Relaxed structures: amorphous Fe48Co39B13

A learned potential made each cell by melting and quenching, and DFT then relaxed it at 0 K.

A cell of the glass, with its volume free (13 B, 39 Co and 48 Fe atoms), relaxed in r2SCAN:
100
Lattice="10.259 0 0 0 10.259 0 0 0 10.259" pbc="T T T"
Co 0.558 1.053 0.042
B 7.263 4.202 0.066
Fe 8.445 0.01 0.346
Fe 6.817 6.17 0.253
Fe 8.434 2.549 0.389
Co 0.233 3.875 0.374
Co 5.285 4.085 0.435
Co 6.027 1.662 0.506
Fe 0.559 6.641 0.674
Fe 2.598 4.611 0.832
Fe 8.389 7.773 0.761
Co 3.935 8.627 0.848
B 5.985 8.001 1.244
Co 3.623 2.432 1.346
Co 4.77 6.261 1.279
B 1.98 8.203 1.293
Fe 8.838 5.317 1.364
Fe 2.193 0.137 1.626
Co 0.173 9.032 1.639
Fe 1.358 2.507 1.855
Fe 4.967 0.072 2.077
B 4.255 4.423 2.129
Co 6.932 4.252 2.242
Fe 2.701 6.492 2.235
Fe 9.732 0.877 2.302
Co 7.34 9.135 2.443
Fe 7.332 1.322 2.462
Fe 7.003 6.634 2.667
Fe 5.295 2.71 2.796
Fe 9.029 3.181 2.75
Fe 0.605 4.883 2.814
Fe 9.586 7.241 2.927
Co 5.01 7.967 3.088
Fe 2.743 8.692 3.208
B 8.641 5.285 3.413
Co 2.854 3.795 3.525
Fe 3.396 1.242 3.598
Co 4.744 5.436 3.779
Fe 1.289 0.214 3.92
Fe 0.638 2.45 4.09
Co 9.449 9.364 4.087
B 4.311 9.634 4.136
Co 2.153 6.193 4.335
B 7.539 9.915 4.289
Fe 5.857 0.766 4.354
Co 6.974 3.101 4.456
B 5.799 6.907 4.603
Fe 7.802 7.74 4.708
Fe 8.643 1.461 4.803
Co 7.151 5.384 4.843
Fe 1.103 8.229 4.946
Fe 9.158 3.997 5.042
Co 9.844 6.177 4.964
Fe 4.661 2.831 5.08
Co 3.751 7.602 5.21
Co 1.263 4.329 5.28
Fe 5.844 8.893 5.387
Fe 2.47 2.141 5.676
Fe 3.617 4.962 5.993
Co 0.334 0.178 6.058
Fe 4.037 0.251 6.201
Fe 8.007 9.914 6.316
Co 0.205 2.425 6.461
Co 5.88 4.239 6.516
Co 9.56 8.166 6.482
Fe 6.425 1.654 6.57
Co 1.301 6.412 6.584
Co 5.778 6.794 6.652
B 7.419 7.988 6.811
Fe 8.222 6.074 6.893
B 4.431 8.357 6.96
B 8.856 1.368 7.056
Co 8.114 3.332 7.113
Co 1.87 8.838 7.141
Fe 10.128 4.713 7.278
Co 2.05 3.78 7.405
Fe 4.122 2.748 7.468
Fe 3.23 6.828 7.672
Fe 6.105 9.323 7.729
Fe 2.033 0.924 7.969
Fe 9.871 10.056 8.297
Co 5.117 0.961 8.493
Co 6.66 5.291 8.461
Fe 0.196 7.275 8.504
Co 7.62 0.955 8.632
Co 3.787 9.216 8.643
Co 9.902 2.459 8.684
Co 8.131 8.349 8.695
Co 6.372 3.045 8.772
Fe 4.203 4.897 8.755
Co 1.453 5.269 9.039
Fe 5.254 7.407 9.173
Fe 8.957 5.303 9.269
Fe 2.257 2.839 9.537
B 4.462 2.659 9.611
Fe 1.641 9.114 9.686
Fe 2.817 6.927 9.967
B 9.87 8.744 9.957
Co 3.519 0.717 10.102
Co 6.125 9.564 10.188

A cell of the glass, with its volume free (13 B, 39 Co and 48 Fe atoms), relaxed in r2SCAN:
100
Lattice="10.2409 0 0 0 10.2409 0 0 0 10.2409" pbc="T T T"
Co 1.723 5.015 0.022
Co 5.562 9.516 0.021
B 9.918 5.195 0.14
Fe 1.861 8.73 0.135
Fe 3.72 6.218 0.203
Co 5.766 7.208 0.441
Fe 2.108 2.681 0.617
Fe 7.909 8.473 0.875
Co 1.095 0.594 0.975
Fe 8.994 1.206 0.958
Fe 5.731 4.546 0.952
B 7.019 0.056 1.12
Fe 8.276 4.16 1.175
Fe 6.691 2.068 1.32
Co 4.362 2.531 1.41
Co 9.393 6.489 1.686
Co 1.764 6.792 1.746
Fe 3.879 8.541 1.7
B 0.325 2.378 1.772
Co 10.03 8.84 1.786
Fe 0.51 4.434 2.064
Fe 3.239 4.557 2.225
Co 3.084 0.57 2.259
Fe 7.063 6.199 2.344
Co 4.63 6.399 2.468
Co 6.152 8.46 2.494
Co 5.42 0.392 2.565
Fe 8.143 10.225 2.848
Fe 8.758 2.551 2.95
Co 2.087 2.582 3.004
Fe 1.794 8.974 2.96
Fe 0.391 0.797 3.24
Fe 6.448 3.878 3.178
Co 9.04 4.996 3.618
Fe 4.401 2.266 3.708
Fe 8.221 7.749 3.726
Fe 0.296 7.039 3.75
B 9.911 9.179 3.856
Co 2.837 6.919 4.037
Co 6.812 1.624 4.106
Fe 4.055 9.116 4.179
Fe 1.581 4.883 4.328
Co 5.507 7.203 4.482
Co 0.286 2.915 4.595
Co 4.309 4.978 4.557
Fe 6.668 9.485 4.68
Fe 2.559 0.844 4.77
Fe 7.13 5.443 4.874
Fe 9.01 0.743 5.082
Fe 8.191 3.158 5.233
B 9.011 6.576 5.335
Co 1.41 9.055 5.258
Co 2.917 3.106 5.505
Fe 5.696 3.316 5.498
Co 5.067 0.883 5.685
Fe 9.367 8.586 5.769
Co 9.609 4.82 6.011
Fe 0.957 6.707 6.111
Co 7.23 7.421 6.224
B 3.474 9.76 6.174
Co 3.212 7.644 6.292
Co 1.075 1.743 6.395
B 1.112 3.879 6.374
Co 5.27 8.663 6.467
Fe 2.819 5.233 6.619
Fe 5.304 5.883 6.569
Co 7.502 9.76 6.847
B 1.912 0.002 6.921
Co 7.153 1.798 7.019
Fe 7.14 4.219 7.195
Fe 9.696 0.35 7.407
Fe 3.483 1.422 7.401
Co 9.573 2.852 7.518
Co 4.519 3.569 7.472
Co 9.063 6.763 7.484
Fe 0.912 8.545 7.781
B 9.056 8.697 7.9
Fe 5.508 0.138 8.046
B 7.074 6.297 8.008
Fe 2.022 3.189 8.212
Fe 0.703 5.176 8.16
Fe 3.278 9.265 8.232
B 3.969 5.482 8.325
Fe 5.037 7.386 8.42
Co 2.449 6.889 8.53
Co 8.763 4.794 8.71
Co 7.296 8.23 8.716
Fe 1.38 0.829 8.857
Co 5.824 5.083 8.999
B 9.309 1.488 9.081
Co 7.534 0.451 9.338
Co 5.527 2.237 9.259
Co 7.738 2.857 9.412
Fe 3.825 3.826 9.74
Fe 10.168 7.231 9.714
Fe 9.703 9.617 9.693
B 3.88 8.259 9.907
Fe 10.215 3.118 9.989
Fe 3.656 0.691 10.076
Fe 7.779 6.215 10.13

A cell of the glass, with its volume free (13 B, 39 Co and 48 Fe atoms), relaxed in r2SCAN:
100
Lattice="10.2475 0 0 0 10.2475 0 0 0 10.2475" pbc="T T T"
Co 9.707 9.619 0.211
Fe 8.723 5.574 0.442
Co 1.385 8.381 0.539
Fe 7.367 9.281 0.493
Fe 4.925 3.029 0.634
B 0.28 6.69 0.563
B 5.195 9.477 0.649
Co 3.004 4.363 0.723
Fe 9.26 1.4 1.145
Fe 1.723 0.539 1.206
Fe 6.497 5.08 1.279
Fe 4.099 0.88 1.406
Fe 5.773 7.536 1.441
Fe 6.773 1.209 1.469
Fe 1.161 2.896 1.472
Co 3.55 8.531 1.524
Fe 1.912 6.483 1.829
B 7.624 6.704 1.814
Fe 9.405 7.716 1.827
Co 0.166 4.984 1.911
B 6.48 3.143 2.022
Co 4.145 6.097 2.033
B 3.407 2.871 2.134
Co 8.617 3.41 2.114
Co 5.763 9.717 2.619
Fe 8.564 9.903 2.659
Co 0.773 9.465 2.812
Co 4.884 4.139 2.929
Co 2.449 4.426 3.151
Fe 0.009 1.462 3.301
Co 2.347 1.758 3.384
Co 5.058 1.79 3.367
Fe 7.308 8.077 3.412
Fe 8.731 5.682 3.5
Co 3.471 9.956 3.482
Fe 6.307 5.973 3.636
Fe 2.328 7.906 3.696
Co 4.738 7.903 3.704
Co 0.366 3.625 3.836
Fe 7.106 3.54 3.922
Co 7.261 1.005 4.078
Fe 0.934 5.919 4.17
Fe 9.871 8.047 4.292
Fe 3.746 5.938 4.667
Co 3.738 3.335 4.845
Co 9.405 0.112 4.918
B 5.491 4.492 4.924
B 7.839 6.817 5.077
Fe 5.644 9.928 5.081
Fe 1.485 9.958 5.146
Co 8.714 2.431 5.271
Co 3.618 1.035 5.365
Co 1.294 2.191 5.577
Fe 7.83 8.8 5.693
Fe 5.79 7.139 5.758
Fe 5.84 2.473 5.902
Fe 9.932 4.27 5.938
Co 1.734 7.347 5.891
Fe 3.634 8.745 5.86
Fe 7.411 4.914 5.963
Co 2.212 4.734 6.053
Co 9.654 6.549 6.099
Fe 7.44 0.624 6.706
Fe 10.079 8.786 6.822
Fe 4.925 4.82 6.924
Fe 9.933 1.228 7.037
Fe 3.311 2.684 7.057
Fe 7.791 7.027 7.334
Fe 4.752 0.628 7.418
Fe 2.116 0.478 7.507
Fe 8.068 3.104 7.527
Co 3.768 6.826 7.484
Co 5.942 8.731 7.512
Co 1.278 6.061 7.731
Fe 0.934 3.352 7.784
B 3.84 8.966 7.926
B 6.54 1.822 8.018
B 5.808 6.594 7.991
Fe 9.275 5.207 8.143
Fe 1.799 8.405 8.187
Co 8.226 9.23 8.328
Co 5.221 3.109 8.518
B 0.031 9.965 8.514
Co 2.983 4.511 8.552
Co 7.01 4.944 8.708
Co 9.792 7.41 9.064
Fe 8.313 1.149 9.165
Co 0.582 1.543 9.438
Fe 3.121 1.913 9.444
Co 4.927 7.977 9.483
B 1.44 9.993 9.534
Fe 5.788 0.72 9.555
B 1.632 3.31 9.728
Fe 4.912 5.509 9.677
Fe 7.194 7.101 9.686
Co 3.422 9.806 9.672
Co 0.959 5.171 9.827
Co 2.845 6.768 9.806
Fe 9.571 3.428 9.877
Co 7.251 3.083 10.195

A cell of the glass, with its volume free (13 B, 39 Co and 48 Fe atoms), relaxed in r2SCAN:
100
Lattice="10.2375 0 0 0 10.2375 0 0 0 10.2375" pbc="T T T"
Fe 8.978 4.088 0.172
Fe 1.181 7.177 0.231
Co 3.112 1.656 0.297
Fe 5.242 8.715 0.415
Fe 9.667 9.059 0.353
Fe 2.532 5.266 0.571
Fe 9.299 1.557 0.93
Fe 0.943 3.046 0.862
Fe 4.665 3.494 0.927
Fe 5.081 5.954 0.907
Co 7.564 10.216 0.91
Fe 7.201 7.878 1.34
Fe 7.039 2.915 1.54
B 2.775 3.467 1.459
Co 0.184 5.374 1.49
Co 1.321 0.649 1.644
Co 3.404 7.457 1.572
B 4.696 1.544 1.669
Fe 7.666 5.53 1.695
Fe 3.578 9.948 1.895
Fe 1.373 8.625 2.113
Fe 9.469 7.375 2.157
Co 9.273 3.634 2.541
B 5.779 4.478 2.471
B 5.195 8.376 2.473
Co 9.614 10.027 2.522
Co 5.827 0.206 2.64
Fe 2.927 1.942 2.836
Fe 3.72 4.782 2.906
Co 1.403 3.982 3.031
Fe 1.642 6.443 3.076
Co 5.562 6.424 3.169
Co 7.702 9.257 3.223
Co 0.315 1.87 3.344
Fe 7.893 1.678 3.383
Fe 5.391 2.517 3.494
Co 7.423 4.288 3.662
Fe 3.408 8.254 3.817
Co 1.533 9.938 3.956
Fe 7.722 7.008 4.068
Co 9.744 5.68 4.172
Co 9.969 8.302 4.206
Co 3.989 0.457 4.436
Co 5.718 8.548 4.41
Co 3.25 3.195 4.81
Fe 9.337 0.422 4.867
Co 5.394 4.552 4.915
B 6.812 3.041 5.105
Fe 1.655 4.888 5.142
Co 3.647 6.056 5.05
Fe 6.492 0.36 5.224
Fe 9.559 3.29 5.158
B 5.726 6.624 5.206
B 7.836 8.868 5.156
Fe 1.636 1.507 5.412
Fe 1.516 7.399 5.626
B 2.649 9.381 5.569
Fe 7.684 5.238 5.807
Co 5.116 2.206 5.971
Co 4.161 8.076 6.143
Co 9.193 7.536 6.23
Co 0.668 9.552 6.309
Co 7.694 1.983 6.472
Co 6.885 7.668 6.516
Fe 10.12 5.455 6.639
Fe 3.932 0.284 6.788
B 3.17 2.303 6.753
Co 9.944 1.514 6.923
Fe 3.73 4.285 6.851
Co 8.405 9.8 6.858
Fe 1.243 3.419 7.067
Fe 6.238 3.933 7.203
Fe 5.261 6.12 7.21
Co 2.269 6 7.648
Co 6.099 0.653 7.72
Co 2.43 8.784 7.697
Fe 8.747 3.609 7.816
Fe 5.409 8.655 8.009
Fe 2.099 1.19 8.144
Fe 8.19 5.978 8.077
Fe 0.225 7.547 8.208
B 6.847 2.411 8.43
Fe 4.56 2.464 8.471
Fe 0.148 10.036 8.563
Fe 7.979 8.525 8.815
Fe 8.192 0.799 8.891
Co 0.081 2.432 9.03
Co 2.458 3.567 9.096
Co 4.401 4.988 9.071
Fe 0.498 5.055 9.061
Fe 4.098 10.213 9.244
Fe 3.632 7.316 9.252
Co 6.367 6.793 9.39
B 6.422 9.872 9.435
Fe 6.673 4.33 9.579
B 7.84 2.532 9.834
B 1.141 1.051 10.017
Co 2.063 9.404 10.038
Co 5.878 1.461 10.213
Co 8.955 6.633 10.154
